Relaxed structures: I4/mcm CuAl2(110) on P42/mnm MgF2(101)

4 cells of CuAl2(110) on 3 of MgF2(101), with [001] along [010]; the film is strained by −2.7% and −4.3% in the plane and +2.6% along its normal. The learned potential PET-MAD placed the film on the substrate, for up to three pairs of terminations. DFT then relaxed up to 6 Å on each side of the interface, with the rest of the substrate held and the rest of the film rigid, and the same atoms of each slab alone.

The interface (48 Al, 24 Cu, 96 F and 48 Mg atoms), relaxed in r2SCAN+rVV10:
216
Lattice="4.5863 0 0 0 16.4851 0 0 0 46.08" pbc="T T F"
F 0.908 2.258 6.738
F 1.381 5.004 6.736
F 0.908 7.753 6.738
F 1.381 10.499 6.736
F 0.908 13.248 6.738
F 1.381 15.994 6.736
Mg 0.13 0.723 7.525
Mg 2.162 3.471 7.524
Mg 0.13 6.218 7.525
Mg 2.162 8.966 7.524
Mg 0.13 11.713 7.525
Mg 2.162 14.461 7.524
F 3.187 1.837 8.191
F 3.69 4.585 8.193
F 3.187 7.332 8.191
F 3.69 10.08 8.193
F 3.187 12.827 8.191
F 3.69 15.575 8.193
F 0.902 0.598 9.315
F 1.39 3.345 9.315
F 0.902 6.093 9.315
F 1.39 8.84 9.315
F 0.902 11.588 9.315
F 1.39 14.335 9.315
Mg 2.314 1.75 10.025
Mg 4.566 4.497 10.026
Mg 2.314 7.245 10.025
Mg 4.566 9.992 10.026
Mg 2.314 12.74 10.025
Mg 4.566 15.487 10.026
F 3.191 0.156 10.79
F 3.689 2.903 10.79
F 3.191 5.651 10.79
F 3.689 8.398 10.79
F 3.191 11.146 10.79
F 3.689 13.893 10.79
F 1.388 1.682 11.801
F 0.905 4.429 11.801
F 1.388 7.177 11.801
F 0.905 9.924 11.801
F 1.388 12.672 11.801
F 0.905 15.419 11.801
Mg 2.293 0.093 12.565
Mg 0 2.84 12.565
Mg 2.293 5.588 12.565
Mg 0 8.335 12.565
Mg 2.293 11.083 12.565
Mg 0 13.831 12.565
F 3.682 1.252 13.33
F 3.198 3.999 13.33
F 3.682 6.747 13.33
F 3.198 9.494 13.33
F 3.682 12.242 13.33
F 3.198 14.989 13.33
F 1.388 0.015 14.327
F 0.905 2.762 14.327
F 1.388 5.51 14.327
F 0.905 8.257 14.327
F 1.388 11.005 14.327
F 0.905 13.752 14.327
Mg 0 1.173 15.091
Mg 2.293 3.921 15.091
Mg 0 6.668 15.091
Mg 2.293 9.416 15.091
Mg 0 12.163 15.091
Mg 2.293 14.911 15.091
F 3.198 2.332 15.856
F 3.682 5.08 15.856
F 3.198 7.827 15.856
F 3.682 10.575 15.856
F 3.198 13.322 15.856
F 3.682 16.07 15.856
F 0.905 1.095 16.853
F 1.388 3.842 16.853
F 0.905 6.59 16.853
F 1.388 9.338 16.853
F 0.905 12.085 16.853
F 1.388 14.833 16.853
Mg 2.293 2.254 17.618
Mg 0 5.001 17.618
Mg 2.293 7.749 17.618
Mg 0 10.496 17.618
Mg 2.293 13.244 17.618
Mg 0 15.991 17.618
F 3.198 0.665 18.382
F 3.682 3.413 18.382
F 3.198 6.16 18.382
F 3.682 8.908 18.382
F 3.198 11.655 18.382
F 3.682 14.403 18.382
F 1.388 2.175 19.379
F 0.905 4.923 19.379
F 1.388 7.67 19.379
F 0.905 10.418 19.379
F 1.388 13.165 19.379
F 0.905 15.913 19.379
Mg 2.293 0.587 20.144
Mg 0 3.334 20.144
Mg 2.293 6.082 20.144
Mg 0 8.829 20.144
Mg 2.293 11.577 20.144
Mg 0 14.324 20.144
F 3.687 1.744 20.931
F 3.17 4.455 20.913
F 3.723 7.205 20.862
F 3.194 9.988 20.897
F 3.702 12.722 20.911
F 3.181 15.476 20.899
F 1.405 0.542 21.941
F 1.447 6.011 21.935
F 0.893 8.775 21.896
F 1.405 11.522 21.923
F 0.877 14.27 21.929
F 0.875 3.278 21.963
Mg 0.014 7.148 22.63
Mg 4.575 1.683 22.719
Mg 2.302 4.395 22.733
Mg 2.303 9.923 22.663
Mg 0.013 12.661 22.711
Mg 2.3 15.401 22.676
F 3.162 8.275 23.291
F 3.71 0.066 23.413
F 3.794 5.482 23.367
F 3.136 13.757 23.399
F 3.711 11.064 23.455
F 3.137 2.77 23.552
F 0.858 7.161 24.411
F 1.453 9.839 24.444
F 0.945 12.538 24.541
F 1.425 15.372 24.455
F 0.784 1.639 24.594
F 1.437 4.348 24.593
Mg 2.386 8.184 25.093
Mg 0.017 5.58 25.189
Mg 0.008 10.866 25.225
Mg 2.305 13.757 25.231
Mg 4.532 16.424 25.209
Mg 2.278 2.693 25.372
F 3.083 6.553 25.696
F 3.759 14.825 25.738
F 3.715 9.325 25.786
F 2.949 0.895 25.984
F 3.742 3.957 26.032
F 3.398 12.272 26.062
Al 2.106 0.273 27.722
Al 4.058 12.577 27.817
Al 4.109 4.245 27.87
Al 1.799 8.463 28.153
Cu 0.789 14.674 28.354
Cu 0.799 2.231 28.488
Cu 0.676 6.328 28.515
Cu 2.984 6.361 28.585
Cu 0.671 10.57 28.57
Cu 3.067 14.662 28.606
Cu 3.079 2.26 28.741
Cu 2.972 10.526 28.689
Al 1.834 12.629 29.334
Al 4.272 0.19 29.358
Al 1.854 4.313 29.358
Al 4.109 8.432 29.456
Al 4.138 5.672 30.744
Al 1.831 7.104 30.729
Al 4.202 13.93 30.703
Al 1.897 15.351 30.716
Al 1.898 1.519 30.772
Al 4.219 3.011 30.771
Al 1.822 9.763 30.77
Al 4.136 11.261 30.771
Al 4.17 0.207 32.06
Al 1.875 4.331 32.071
Al 4.156 8.453 32.096
Al 1.874 12.583 32.053
Cu 0.741 2.264 32.919
Cu 3.034 2.275 32.928
Cu 0.714 6.386 32.917
Cu 3.005 6.393 32.92
Cu 0.712 10.527 32.919
Cu 3.002 10.517 32.924
Cu 0.737 14.638 32.901
Cu 3.03 14.631 32.915
Al 1.871 0.211 33.755
Al 4.164 4.332 33.755
Al 1.871 8.453 33.755
Al 4.164 12.575 33.755
Al 4.163 1.53 35.074
Al 1.869 3.022 35.072
Al 1.87 5.651 35.074
Al 4.162 7.144 35.072
Al 4.163 9.772 35.074
Al 1.869 11.265 35.072
Al 1.87 13.894 35.074
Al 4.162 15.386 35.072
Al 1.867 0.213 36.459
Al 4.16 4.334 36.459
Al 1.867 8.456 36.459
Al 4.16 12.577 36.459
Cu 0.721 2.273 37.215
Cu 3.014 2.273 37.215
Cu 0.721 6.394 37.215
Cu 3.014 6.394 37.215
Cu 0.721 10.515 37.215
Cu 3.014 10.516 37.215
Cu 0.721 14.637 37.215
Cu 3.014 14.637 37.215
Al 4.16 0.21 38.227
Al 1.866 4.332 38.227
Al 4.16 8.453 38.227
Al 1.866 12.574 38.227
Al 1.865 1.558 39.413
Al 4.157 2.979 39.414
Al 4.158 5.68 39.413
Al 1.864 7.1 39.414
Al 1.865 9.801 39.413
Al 4.157 11.221 39.414
Al 4.158 13.922 39.413
Al 1.864 15.342 39.414

The strained slab of I4/mcm CuAl2(110) alone (48 Al and 24 Cu atoms), relaxed in r2SCAN+rVV10:
72
Lattice="4.5863 0 0 0 16.4851 0 0 0 25.6" pbc="T T F"
Al 1.9 0.215 7.036
Al 4.193 4.336 7.036
Al 1.9 8.457 7.036
Al 4.193 12.579 7.036
Cu 0.753 2.276 7.669
Cu 3.047 2.275 7.669
Cu 0.753 6.397 7.669
Cu 3.047 6.397 7.669
Cu 0.753 10.518 7.669
Cu 3.047 10.518 7.669
Cu 0.753 14.639 7.669
Cu 3.047 14.639 7.669
Al 4.193 0.215 8.482
Al 1.9 4.336 8.482
Al 4.193 8.457 8.482
Al 1.9 12.579 8.482
Al 1.9 1.542 9.826
Al 4.193 3.009 9.826
Al 4.193 5.663 9.826
Al 1.9 7.13 9.826
Al 1.9 9.785 9.826
Al 4.193 11.252 9.826
Al 4.193 13.906 9.826
Al 1.9 15.373 9.826
Al 4.192 0.214 11.154
Al 1.899 4.335 11.154
Al 4.192 8.457 11.154
Al 1.899 12.578 11.154
Cu 0.752 2.274 11.996
Cu 3.046 2.275 11.996
Cu 0.752 6.396 11.996
Cu 3.046 6.396 11.996
Cu 0.752 10.517 11.996
Cu 3.046 10.517 11.996
Cu 0.752 14.639 11.996
Cu 3.046 14.638 11.996
Al 1.899 0.213 12.83
Al 4.192 4.335 12.83
Al 1.899 8.456 12.83
Al 4.192 12.577 12.83
Al 4.191 1.532 14.15
Al 1.897 3.025 14.147
Al 1.898 5.654 14.15
Al 4.19 7.146 14.147
Al 4.191 9.775 14.15
Al 1.897 11.268 14.147
Al 1.898 13.896 14.15
Al 4.19 15.389 14.147
Al 1.895 0.216 15.534
Al 4.189 4.337 15.534
Al 1.895 8.458 15.534
Al 4.189 12.579 15.534
Cu 0.749 2.276 16.29
Cu 3.042 2.276 16.29
Cu 0.749 6.397 16.29
Cu 3.042 6.397 16.29
Cu 0.749 10.518 16.29
Cu 3.042 10.518 16.29
Cu 0.749 14.639 16.29
Cu 3.042 14.639 16.29
Al 4.188 0.213 17.302
Al 1.894 4.334 17.302
Al 4.188 8.456 17.302
Al 1.894 12.577 17.302
Al 1.893 1.561 18.488
Al 4.185 2.981 18.489
Al 4.186 5.682 18.488
Al 1.892 7.102 18.489
Al 1.893 9.803 18.488
Al 4.185 11.224 18.489
Al 4.186 13.925 18.488
Al 1.892 15.345 18.489

The interface (48 Al, 24 Cu, 96 F and 48 Mg atoms), relaxed in r2SCAN+rVV10:
216
Lattice="4.5863 0 0 0 16.4851 0 0 0 46.08" pbc="T T F"
F 0.908 2.258 6.705
F 1.381 5.004 6.703
F 0.908 7.753 6.705
F 1.381 10.499 6.703
F 0.908 13.248 6.705
F 1.381 15.994 6.703
Mg 0.13 0.723 7.492
Mg 2.162 3.471 7.491
Mg 0.13 6.218 7.492
Mg 2.162 8.966 7.491
Mg 0.13 11.713 7.492
Mg 2.162 14.461 7.491
F 3.187 1.837 8.158
F 3.69 4.585 8.16
F 3.187 7.332 8.158
F 3.69 10.08 8.16
F 3.187 12.827 8.158
F 3.69 15.575 8.16
F 0.902 0.598 9.282
F 1.39 3.345 9.282
F 0.902 6.093 9.282
F 1.39 8.84 9.282
F 0.902 11.588 9.282
F 1.39 14.335 9.282
Mg 2.314 1.75 9.992
Mg 4.566 4.497 9.992
Mg 2.314 7.245 9.992
Mg 4.566 9.992 9.992
Mg 2.314 12.74 9.992
Mg 4.566 15.487 9.992
F 3.191 0.156 10.757
F 3.689 2.903 10.757
F 3.191 5.651 10.757
F 3.689 8.398 10.757
F 3.191 11.146 10.757
F 3.689 13.893 10.757
F 1.388 1.682 11.767
F 0.905 4.429 11.767
F 1.388 7.177 11.767
F 0.905 9.924 11.767
F 1.388 12.672 11.767
F 0.905 15.419 11.767
Mg 2.293 0.093 12.532
Mg 0 2.84 12.532
Mg 2.293 5.588 12.532
Mg 0 8.335 12.532
Mg 2.293 11.083 12.532
Mg 0 13.831 12.532
F 3.682 1.252 13.297
F 3.198 3.999 13.297
F 3.682 6.747 13.297
F 3.198 9.494 13.297
F 3.682 12.242 13.297
F 3.198 14.989 13.297
F 1.388 0.015 14.293
F 0.905 2.762 14.293
F 1.388 5.51 14.293
F 0.905 8.257 14.293
F 1.388 11.005 14.293
F 0.905 13.752 14.293
Mg 0 1.173 15.058
Mg 2.293 3.921 15.058
Mg 0 6.668 15.058
Mg 2.293 9.416 15.058
Mg 0 12.163 15.058
Mg 2.293 14.911 15.058
F 3.198 2.332 15.823
F 3.682 5.08 15.823
F 3.198 7.827 15.823
F 3.682 10.575 15.823
F 3.198 13.322 15.823
F 3.682 16.07 15.823
F 0.905 1.095 16.82
F 1.388 3.842 16.82
F 0.905 6.59 16.82
F 1.388 9.338 16.82
F 0.905 12.085 16.82
F 1.388 14.833 16.82
Mg 2.293 2.254 17.584
Mg 0 5.001 17.584
Mg 2.293 7.749 17.584
Mg 0 10.496 17.584
Mg 2.293 13.244 17.584
Mg 0 15.991 17.584
F 3.198 0.665 18.349
F 3.682 3.413 18.349
F 3.198 6.16 18.349
F 3.682 8.908 18.349
F 3.198 11.655 18.349
F 3.682 14.403 18.349
F 1.388 2.175 19.346
F 0.905 4.923 19.346
F 1.388 7.67 19.346
F 0.905 10.418 19.346
F 1.388 13.165 19.346
F 0.905 15.913 19.346
Mg 2.293 0.587 20.111
Mg 0 3.334 20.111
Mg 2.293 6.082 20.111
Mg 0 8.829 20.111
Mg 2.293 11.577 20.111
Mg 0 14.324 20.111
F 3.685 1.743 20.884
F 3.188 4.484 20.875
F 3.682 7.24 20.884
F 3.194 9.984 20.883
F 3.692 12.727 20.876
F 3.197 15.483 20.884
F 1.396 0.518 21.892
F 0.899 3.259 21.892
F 1.395 6.015 21.879
F 0.9 8.759 21.891
F 1.396 11.502 21.892
F 0.899 14.258 21.879
Mg 0 1.663 22.656
Mg 2.287 4.428 22.651
Mg 4.58 7.159 22.66
Mg 2.295 9.905 22.656
Mg 0.008 12.671 22.651
Mg 2.301 15.402 22.66
F 3.672 0.1 23.428
F 3.186 2.823 23.417
F 3.714 5.536 23.391
F 3.208 8.341 23.427
F 3.695 11.066 23.418
F 3.168 13.779 23.392
F 1.36 4.32 24.441
F 0.919 7.088 24.41
F 0.935 12.563 24.441
F 1.377 15.332 24.411
F 0.883 1.592 24.473
F 1.413 9.835 24.474
Mg 2.281 2.733 25.152
Mg 4.58 5.509 25.215
Mg 2.315 8.191 25.217
Mg 0.015 10.976 25.152
Mg 2.302 13.751 25.215
Mg 4.567 16.433 25.217
F 3.237 6.675 25.8
F 3.645 14.918 25.8
F 3.24 1.25 25.983
F 3.595 3.933 25.969
F 3.644 9.492 25.983
F 3.289 12.176 25.969
Al 3.458 1.275 27.968
Al 3.525 3.955 27.965
Al 3.433 9.517 27.968
Al 3.365 12.197 27.965
Al 1.215 5.405 28.126
Al 1.19 8.061 28.13
Al 1.087 13.648 28.127
Al 1.112 16.304 28.129
Al 1.171 2.618 29.082
Al 1.134 10.86 29.082
Al 3.465 6.735 29.306
Al 3.427 14.977 29.306
Cu 2.29 0.589 30.207
Cu 2.327 4.641 30.238
Cu 0.036 4.653 30.243
Cu 0.015 8.832 30.209
Cu 2.269 12.896 30.242
Cu 4.564 12.883 30.239
Cu 4.585 0.577 30.266
Cu 2.306 8.818 30.265
Al 3.459 2.614 31.022
Al 1.169 6.737 30.99
Al 3.431 10.857 31.022
Al 1.137 14.979 30.99
Al 1.15 1.301 32.4
Al 1.165 3.926 32.401
Al 3.462 5.423 32.378
Al 3.456 8.049 32.377
Al 1.162 9.544 32.4
Al 1.147 12.169 32.402
Al 3.437 13.666 32.378
Al 3.443 16.291 32.377
Al 3.453 2.615 33.712
Al 1.159 6.736 33.712
Al 3.453 10.857 33.712
Al 1.159 14.979 33.712
Cu 0.013 0.554 34.545
Cu 2.305 0.554 34.545
Cu 0.012 4.675 34.545
Cu 2.306 4.675 34.545
Cu 0.013 8.797 34.545
Cu 2.305 8.796 34.545
Cu 0.012 12.918 34.545
Cu 2.306 12.918 34.545
Al 1.16 2.615 35.364
Al 3.453 6.736 35.364
Al 1.16 10.857 35.364
Al 3.453 14.979 35.364
Al 3.453 1.291 36.7
Al 3.452 3.945 36.7
Al 1.16 5.412 36.7
Al 1.159 8.066 36.7
Al 3.453 9.533 36.7
Al 3.452 12.188 36.7
Al 1.16 13.655 36.7
Al 1.159 16.309 36.7
Al 1.159 2.616 38.058
Al 3.452 6.737 38.058
Al 1.159 10.859 38.058
Al 3.452 14.98 38.058
Cu 0.012 0.556 38.849
Cu 2.305 0.553 38.847
Cu 0.012 4.675 38.847
Cu 2.305 4.677 38.849
Cu 0.012 8.798 38.849
Cu 2.305 8.796 38.847
Cu 0.012 12.917 38.847
Cu 2.305 12.92 38.849
Al 3.448 2.617 39.426
Al 1.155 6.738 39.426
Al 3.448 10.86 39.426
Al 1.155 14.981 39.426

The strained slab of I4/mcm CuAl2(110) alone (48 Al and 24 Cu atoms), relaxed in r2SCAN+rVV10:
72
Lattice="4.5863 0 0 0 16.4851 0 0 0 25.6" pbc="T T F"
Al 3.453 1.267 7.101
Al 3.452 3.952 7.101
Al 1.159 5.388 7.101
Al 1.16 8.073 7.101
Al 3.452 9.509 7.101
Al 3.453 12.194 7.101
Al 1.16 13.63 7.101
Al 1.159 16.316 7.101
Al 1.159 2.61 8.302
Al 3.453 6.731 8.303
Al 1.16 10.852 8.302
Al 3.453 14.973 8.303
Cu 0.013 0.549 9.31
Cu 2.306 0.549 9.308
Cu 0.013 4.67 9.309
Cu 2.306 4.671 9.308
Cu 0.013 8.792 9.308
Cu 2.306 8.791 9.31
Cu 0.014 12.912 9.31
Cu 2.307 12.913 9.308
Al 3.452 2.61 10.047
Al 1.159 6.731 10.047
Al 3.453 10.852 10.047
Al 1.16 14.973 10.047
Al 1.162 1.3 11.453
Al 1.162 3.919 11.453
Al 3.455 5.422 11.453
Al 3.455 8.04 11.453
Al 1.162 9.543 11.453
Al 1.162 12.162 11.453
Al 3.455 13.664 11.453
Al 3.455 16.283 11.453
Al 3.457 2.609 12.772
Al 1.164 6.731 12.772
Al 3.457 10.852 12.772
Al 1.164 14.973 12.772
Cu 0.017 0.548 13.606
Cu 2.31 0.548 13.605
Cu 0.017 4.67 13.605
Cu 2.311 4.67 13.606
Cu 0.017 8.791 13.606
Cu 2.31 8.791 13.605
Cu 0.017 12.912 13.605
Cu 2.311 12.912 13.606
Al 1.164 2.609 14.424
Al 3.458 6.731 14.424
Al 1.164 10.852 14.424
Al 3.458 14.973 14.424
Al 3.458 1.285 15.76
Al 3.457 3.939 15.76
Al 1.165 5.407 15.76
Al 1.164 8.061 15.76
Al 3.458 9.528 15.76
Al 3.457 12.182 15.76
Al 1.165 13.649 15.76
Al 1.164 16.303 15.76
Al 1.164 2.611 17.119
Al 3.457 6.732 17.119
Al 1.164 10.853 17.119
Al 3.457 14.974 17.119
Cu 2.31 0.548 17.907
Cu 0.017 0.55 17.91
Cu 0.017 4.669 17.907
Cu 2.31 4.671 17.91
Cu 0.017 8.793 17.91
Cu 2.31 8.79 17.907
Cu 0.017 12.911 17.907
Cu 2.31 12.914 17.91
Al 3.453 2.611 18.487
Al 1.16 6.733 18.487
Al 3.453 10.854 18.487
Al 1.16 14.975 18.487
